Relaxed structures: BaScCuSe3

The amount of Pb in BaScCuSe3 was varied, by putting it in place of one Cu atom in cells of 36 and 24 atoms. In each cell the atoms and the lattice relaxed.

BaScCuSe3 (Cmcm), relaxed in r2SCAN+rVV10:
{"group": "Cmcm", "cell": {"a": 4.041, "b": 13.819, "c": 10.193}, "sites": [["Ba", "4c", 0, 0.2526, 0.75], ["Cu", "4c", 0, 0.4664, 0.25], ["Sc", "4a", 0, 0, 0], ["Se", "4c", 0, 0.0655, 0.25], ["Se", "8f", 0, 0.3698, 0.0524]]}

BaScCuSe3 (Cmcm), relaxed in HSE06:
{"group": "Cmcm", "cell": {"a": 4.068, "b": 13.911, "c": 10.242}, "sites": [["Ba", "4c", 0, 0.2513, 0.75], ["Cu", "4c", 0, 0.4681, 0.25], ["Sc", "4a", 0, 0, 0], ["Se", "4c", 0, 0.0672, 0.25], ["Se", "8f", 0, 0.3711, 0.0518]]}

Pb substituting for Cu in BaScCuSe3 (Cmcm), 16.7% Pb, relaxed in r2SCAN:
{"group": "Amm2", "cell": {"a": 10.268, "b": 12.497, "c": 14.06}, "sites": [["Ba", "2a", 0, 0, 0.5835], ["Ba", "2b", 0.5, 0, 0.0834], ["Ba", "4d", 0, 0.1622, 0.0771], ["Ba", "4e", 0.5, 0.1644, 0.5839], ["Cu", "2b", 0.5, 0, 0.8043], ["Cu", "4d", 0, 0.1523, 0.3706], ["Cu", "4e", 0.5, 0.1663, 0.3039], ["Pb", "2a", 0, 0, 0.8444], ["Sc", "4c", 0.2492, 0, 0.3348], ["Sc", "8f", 0.258, 0.1823, 0.8313], ["Se", "2a", 0, 0, 0.2654], ["Se", "2b", 0.5, 0, 0.4004], ["Se", "4c", 0.2116, 0, 0.9695], ["Se", "4c", 0.3, 0, 0.7114], ["Se", "4d", 0, 0.2005, 0.7585], ["Se", "4e", 0.5, 0.1689, 0.9003], ["Se", "8f", 0.1971, 0.1642, 0.4635], ["Se", "8f", 0.3076, 0.1637, 0.2049]]}

Pb substituting for Cu in BaScCuSe3 (Cmcm), 16.7% Pb, relaxed in PBEsol:
{"group": "Amm2", "cell": {"a": 10.122, "b": 12.3, "c": 13.84}, "sites": [["Ba", "2a", 0, 0, 0.5834], ["Ba", "2b", 0.5, 0, 0.0856], ["Ba", "4d", 0, 0.1618, 0.0745], ["Ba", "4e", 0.5, 0.1645, 0.5848], ["Cu", "2b", 0.5, 0, 0.8053], ["Cu", "4d", 0, 0.1523, 0.3705], ["Cu", "4e", 0.5, 0.1671, 0.3043], ["Pb", "2a", 0, 0, 0.8451], ["Sc", "4c", 0.249, 0, 0.3348], ["Sc", "8f", 0.2578, 0.1812, 0.8315], ["Se", "2a", 0, 0, 0.2631], ["Se", "2b", 0.5, 0, 0.4013], ["Se", "4c", 0.2156, 0, 0.9707], ["Se", "4c", 0.2999, 0, 0.7098], ["Se", "4d", 0, 0.2008, 0.7562], ["Se", "4e", 0.5, 0.1683, 0.9024], ["Se", "8f", 0.1978, 0.1642, 0.4652], ["Se", "8f", 0.3063, 0.1639, 0.2033]]}

Pb substituting for Cu in BaScCuSe3 (Cmcm), 16.7% Pb, relaxed in r2SCAN+rVV10:
{"group": "Amm2", "cell": {"a": 10.215, "b": 12.435, "c": 13.935}, "sites": [["Ba", "2a", 0, 0, 0.5848], ["Ba", "2b", 0.5, 0, 0.0838], ["Ba", "4d", 0, 0.1621, 0.0767], ["Ba", "4e", 0.5, 0.1644, 0.5837], ["Cu", "2b", 0.5, 0, 0.804], ["Cu", "4d", 0, 0.1518, 0.3716], ["Cu", "4e", 0.5, 0.1666, 0.3032], ["Pb", "2a", 0, 0, 0.8449], ["Sc", "4c", 0.2491, 0, 0.3347], ["Sc", "8f", 0.2576, 0.1818, 0.8313], ["Se", "2a", 0, 0, 0.265], ["Se", "2b", 0.5, 0, 0.4], ["Se", "4c", 0.2129, 0, 0.9701], ["Se", "4c", 0.2993, 0, 0.7103], ["Se", "4d", 0, 0.2008, 0.7587], ["Se", "4e", 0.5, 0.1687, 0.9005], ["Se", "8f", 0.1979, 0.1642, 0.4649], ["Se", "8f", 0.3065, 0.1638, 0.2035]]}

Pb substituting for Cu in BaScCuSe3 (Cmcm), 16.7% Pb, relaxed in HSE06:
{"group": "Amm2", "cell": {"a": 10.255, "b": 12.501, "c": 14.053}, "sites": [["Ba", "2a", 0, 0, 0.5816], ["Ba", "2b", 0.5, 0, 0.0849], ["Ba", "4d", 0, 0.1624, 0.0764], ["Ba", "4e", 0.5, 0.1647, 0.5852], ["Cu", "2b", 0.5, 0, 0.8056], ["Cu", "4d", 0, 0.1527, 0.3698], ["Cu", "4e", 0.5, 0.1653, 0.3051], ["Pb", "2a", 0, 0, 0.8435], ["Sc", "4c", 0.2497, 0, 0.3343], ["Sc", "8f", 0.2579, 0.1819, 0.8314], ["Se", "2a", 0, 0, 0.2638], ["Se", "2b", 0.5, 0, 0.4023], ["Se", "4c", 0.212, 0, 0.9686], ["Se", "4c", 0.298, 0, 0.7118], ["Se", "4d", 0, 0.1995, 0.757], ["Se", "4e", 0.5, 0.169, 0.9017], ["Se", "8f", 0.1987, 0.1643, 0.4632], ["Se", "8f", 0.3061, 0.1638, 0.205]]}

Pb substituting for Cu in BaScCuSe3 (Cmcm), 25% Pb, relaxed in r2SCAN:
24
Lattice="-1.9827 7.0806 0 8.3213 0.1142 0 -4.1607 -0.0571 -10.331" pbc="T T T"
Se -1.986 1.966 -9.996
Se 2.132 1.838 -9.778
Pb -2.306 0.293 -7.748
Cu 2.231 0.535 -7.748
Ba -0.017 3.326 -7.748
Ba -4.124 3.537 -7.748
Se 1.783 5.797 -7.748
Se -1.777 6.17 -7.748
Se 2.132 1.838 -5.718
Se -1.986 1.966 -5.501
Sc 0.092 0.047 -5.063
Sc 2.032 7.05 -5.077
Se 4.265 5.428 -4.659
Se 0.059 5.309 -4.506
Se 4.189 1.015 -2.616
Ba 2.161 3.609 -2.64
Cu 4.308 6.764 -2.644
Se 0.028 0.958 -2.549
Ba -2 3.552 -2.526
Cu 0.148 6.706 -2.522
Se 4.22 5.366 -0.66
Se 0.104 5.371 -0.506
Sc 4.252 0.104 -0.102
Sc 6.193 7.108 -0.089

Pb substituting for Cu in BaScCuSe3 (Cmcm), 25% Pb, relaxed in PBEsol:
24
Lattice="-1.9567 6.9736 0 8.1797 0.1033 0 -4.0899 -0.0517 -10.1737" pbc="T T T"
Se -2 1.939 -9.868
Se 2.089 1.843 -9.643
Pb -2.286 0.257 -7.63
Cu 2.248 0.557 -7.63
Ba -0.046 3.204 -7.63
Ba 4.119 3.579 -7.63
Se 1.712 5.656 -7.63
Se -1.72 6.076 -7.63
Se 2.089 1.843 -5.617
Se -2 1.939 -5.392
Sc 0.085 0.034 -4.983
Sc 2.012 6.965 -5.012
Se 4.199 5.316 -4.584
Se 0.056 5.208 -4.461
Se 4.123 1.023 -2.575
Ba 2.129 3.574 -2.613
Cu 4.228 6.662 -2.588
Se 0.033 0.972 -2.511
Ba -1.961 3.522 -2.473
Cu 0.138 6.611 -2.499
Se 4.146 5.26 -0.626
Se 0.11 5.264 -0.503
Sc 4.175 0.086 -0.104
Sc 6.102 7.016 -0.075

Pb substituting for Cu in BaScCuSe3 (Cmcm), 25% Pb, relaxed in r2SCAN+rVV10:
24
Lattice="-1.979 7.0168 0 8.2759 0.1048 0 -4.138 -0.0524 -10.2728" pbc="T T T"
Se -1.994 1.957 -9.955
Se 2.117 1.844 -9.732
Pb -2.298 0.297 -7.705
Cu 2.232 0.55 -7.705
Ba -0.032 3.287 -7.705
Ba -4.1 3.517 -7.705
Se 1.761 5.739 -7.705
Se -1.767 6.12 -7.705
Se 2.117 1.844 -5.677
Se -1.994 1.957 -5.454
Sc 2.024 6.993 -5.06
Sc 0.088 0.04 -5.036
Se 4.24 5.354 -4.639
Se 0.052 5.241 -4.498
Se 4.169 1.001 -2.602
Ba 2.149 3.572 -2.641
Cu 4.278 6.685 -2.623
Se 0.031 0.949 -2.535
Ba -1.989 3.519 -2.496
Cu 0.14 6.633 -2.514
Se 4.19 5.294 -0.638
Se 0.102 5.301 -0.497
Sc 4.226 0.092 -0.101
Sc 6.162 7.045 -0.076

Pb substituting for Cu in BaScCuSe3 (Cmcm), 25% Pb, relaxed in HSE06:
24
Lattice="-1.9733 7.0627 0 8.3497 0.1329 0 -4.1749 -0.0664 -10.2967" pbc="T T T"
Se -1.972 1.942 -9.955
Se 2.138 1.841 -9.768
Pb -2.333 0.256 -7.723
Cu 2.269 0.545 -7.723
Ba -0.014 3.304 -7.723
Ba -4.125 3.508 -7.723
Se 1.797 5.752 -7.723
Se -1.764 6.17 -7.723
Se 2.138 1.841 -5.677
Se -1.972 1.942 -5.49
Sc 0.095 0.055 -5.054
Sc 2.043 7.033 -5.07
Se 4.292 5.433 -4.675
Se 0.072 5.3 -4.501
Se 4.202 1.041 -2.614
Ba 2.176 3.617 -2.62
Cu 4.336 6.778 -2.647
Se 0.027 0.975 -2.535
Ba -1.999 3.55 -2.528
Cu 0.162 6.712 -2.501
Se 4.246 5.367 -0.647
Se 0.118 5.367 -0.473
Sc 4.27 0.122 -0.094
Sc 6.218 7.099 -0.078
